Relaxed crystal structures

Mn3Ti5O12 (P1), relaxed in r2SCAN+U:
{"group": "P1", "cell": {"a": 5.185, "b": 7.55, "c": 5.538, "alpha": 85.17, "beta": 91.08, "gamma": 89.94}, "sites": [["Mn", "1a", 0.5, 0.636, 0.772], ["Mn", "1a", 0.0068, 0.6389, 0.2728], ["Mn", "1a", 0.503, 0.1293, 0.7779], ["Ti", "1a", 0.0093, 0.141, 0.2945], ["Ti", "1a", -0.0067, 0.3561, 0.7157], ["Ti", "1a", 0.5037, 0.8462, 0.2049], ["Ti", "1a", -0.0052, 0.852, 0.7104], ["Ti", "1a", 0.497, 0.3454, 0.2123], ["O", "1a", 0.3022, 0.2686, 0.4858], ["O", "1a", 0.8078, 0.775, 0.9802], ["O", "1a", 0.8295, 0.383, 0.3623], ["O", "1a", 0.3152, 0.889, 0.8656], ["O", "1a", 0.8815, 0.0917, 0.6572], ["O", "1a", 0.3828, 0.581, 0.167], ["O", "1a", 0.1904, 0.2639, 0.9929], ["O", "1a", 0.6995, 0.7708, 0.4898], ["O", "1a", 0.1181, 0.5878, 0.6657], ["O", "1a", 0.6417, 0.1031, 0.164], ["O", "1a", 0.6837, 0.3927, 0.8579], ["O", "1a", 0.1623, 0.9108, 0.3662]]}
